Relaxed crystal structures

Ti2FeAl (F-43m), relaxed in r2SCAN:
{"group": "F-43m", "cell": {"a": 6.198}, "sites": [["Ti", "4a", 0, 0, 0], ["Ti", "4c", 0.25, 0.25, 0.25], ["Fe", "4b", 0.5, 0.5, 0.5], ["Al", "4d", 0.75, 0.75, 0.75]]}

Ti2MnAl (F-43m), relaxed in r2SCAN:
{"group": "F-43m", "cell": {"a": 6.311}, "sites": [["Ti", "4a", 0, 0, 0], ["Ti", "4c", 0.25, 0.25, 0.25], ["Mn", "4b", 0.5, 0.5, 0.5], ["Al", "4d", 0.75, 0.75, 0.75]]}

Ti3Mn4Al (Im-3m), relaxed in r2SCAN:
{"group": "Im-3m", "cell": {"a": 6.015}, "sites": [["Al", "2a", 0, 0, 0], ["Ti", "6b", 0, 0.5, 0.5], ["Mn", "8c", 0.25, 0.25, 0.25]]}

Ti3Mn4Al (P4/mmm), relaxed in r2SCAN:
{"group": "P4/mmm", "cell": {"a": 4.372, "c": 6.008}, "sites": [["Al", "1a", 0, 0, 0], ["Ti", "1b", 0, 0, 0.5], ["Ti", "1c", 0.5, 0.5, 0], ["Ti", "1d", 0.5, 0.5, 0.5], ["Mn", "4i", 0, 0.5, 0.254]]}

Ti4Mn3Al (P4/mmm), relaxed in r2SCAN:
{"group": "P4/mmm", "cell": {"a": 3.043, "c": 12.296}, "sites": [["Al", "1a", 0, 0, 0], ["Ti", "2h", 0.5, 0.5, 0.141], ["Mn", "2g", 0, 0, 0.25], ["Ti", "2h", 0.5, 0.5, 0.3691], ["Mn", "1b", 0, 0, 0.5]]}

Ti5Mn4Al (P4/m), relaxed in r2SCAN:
{"group": "P4/m", "cell": {"a": 6.832, "c": 3.032}, "sites": [["Al", "1a", 0, 0, 0], ["Mn", "4j", 0.3968, 0.2013, 0], ["Ti", "4k", 0.1091, 0.3168, 0.5], ["Ti", "1d", 0.5, 0.5, 0.5]]}

Ti4Mn3Al (R-3m), relaxed in r2SCAN:
{"group": "R-3m", "cell": {"a": 8.828, "c": 5.513}, "sites": [["Al", "3a", 0, 0, 0], ["Ti", "3b", 0, 0, 0.5], ["Ti", "9e", 0.5, 0, 0], ["Mn", "9d", 0.5, 0, 0.5]]}

Ti4Mn4Al (R-3), relaxed in r2SCAN:
{"group": "R-3", "cell": {"a": 7.571, "c": 15.983}, "sites": [["Al", "3a", 0, 0, 0], ["Al", "3b", 0, 0, 0.5], ["Ti", "6c", 0, 0, 0.1693], ["Mn", "6c", 0, 0, 0.3305], ["Ti", "18f", 0.3406, -0.0036, 0.0588], ["Mn", "18f", 0.3308, 0.3224, 0.1076]]}

Ti3Mn5Al (P63/mcm), relaxed in PBEsol:
{"group": "P6_3/mcm", "cell": {"a": 8.177, "c": 7.844}, "sites": [["Mn", "2b", 0, 0, 0], ["Al", "4d", "1/3", "2/3", 0], ["Ti", "12k", 0.3301, 0, 0.066], ["Mn", "6g", 0.832, 0, 0.25], ["Mn", "12j", 0.1533, 0.6646, 0.25]]}

Ti3Mn5Al (Ama2), relaxed in r2SCAN:
{"group": "Ama2", "cell": {"a": 8.051, "b": 8.672, "c": 15.145}, "sites": [["Ti", "8c", 0.052, 0.1617, 0], ["Ti", "8c", 0.0616, 0.1717, 0.3356], ["Ti", "8c", 0.0725, 0.1683, 0.6669], ["Mn", "4a", 0, 0, 0.8318], ["Mn", "4b", 0.25, 0.1716, 0.8347], ["Mn", "4b", 0.25, 0.1735, 0.4978], ["Mn", "4b", 0.25, 0.1765, 0.169], ["Mn", "4b", 0.25, 0.3995, 0.082], ["Mn", "4b", 0.25, 0.4097, 0.9148], ["Mn", "4b", 0.25, 0.4121, 0.2482], ["Mn", "4b", 0.25, 0.416, 0.4168], ["Mn", "4b", 0.25, 0.4274, 0.5793], ["Mn", "4b", 0.25, 0.4298, 0.7598], ["Al", "4a", 0, 0, 0.1698], ["Al", "4a", 0, 0, 0.4994]]}

Ti9Mn9Al2 (P42/m), relaxed in PBEsol:
{"group": "P4_2/m", "cell": {"a": 9.366, "c": 5.942}, "sites": [["Al", "2e", 0, 0, 0.25], ["Al", "2c", 0, 0.5, 0], ["Ti", "2d", 0, 0.5, 0.5], ["Ti", "4j", 0.2132, 0.1061, 0], ["Ti", "4j", 0.8992, 0.2196, 0], ["Ti", "4j", 0.293, 0.4059, 0], ["Ti", "4j", 0.5972, 0.2996, 0], ["Mn", "2f", 0.5, 0.5, 0.25], ["Mn", "8k", 0.299, 0.8982, 0.2444], ["Mn", "8k", 0.4006, 0.2025, 0.246]]}

Ti4Mn4Al (Pmma), relaxed in PBEsol:
{"group": "Pmma", "cell": {"a": 5.945, "b": 8.887, "c": 8.907}, "sites": [["Al", "2a", 0, 0, 0], ["Al", "2f", 0.25, 0.5, 0.1661], ["Ti", "2f", 0.25, 0.5, 0.8392], ["Ti", "2f", 0.25, 0.5, 0.4952], ["Ti", "4k", 0.25, 0.1806, 0.1782], ["Ti", "4k", 0.25, 0.1759, 0.8217], ["Ti", "4k", 0.25, 0.1632, 0.4988], ["Mn", "4g", 0, 0.3291, 0], ["Mn", "4i", 0.0009, 0, 0.3327], ["Mn", "8l", 0.9952, 0.3351, 0.3364]]}

Ti4Mn4Al (Pmma), relaxed in r2SCAN:
{"group": "Pmma", "cell": {"a": 6.103, "b": 9.145, "c": 9.147}, "sites": [["Al", "2a", 0, 0, 0], ["Al", "2f", 0.25, 0.5, 0.1678], ["Ti", "2f", 0.25, 0.5, 0.8379], ["Ti", "2f", 0.25, 0.5, 0.494], ["Ti", "4k", 0.25, 0.1683, 0.1816], ["Ti", "4k", 0.25, 0.166, 0.8198], ["Ti", "4k", 0.25, 0.1574, 0.499], ["Mn", "4g", 0, 0.329, 0], ["Mn", "4i", 0.0007, 0, 0.3308], ["Mn", "8l", 0.9922, 0.3377, 0.3379]]}

Ti3Mn4Al (Im-3m), relaxed in PBEsol:
{"group": "Im-3m", "cell": {"a": 5.885}, "sites": [["Al", "2a", 0, 0, 0], ["Ti", "6b", 0, 0.5, 0.5], ["Mn", "8c", 0.25, 0.25, 0.25]]}
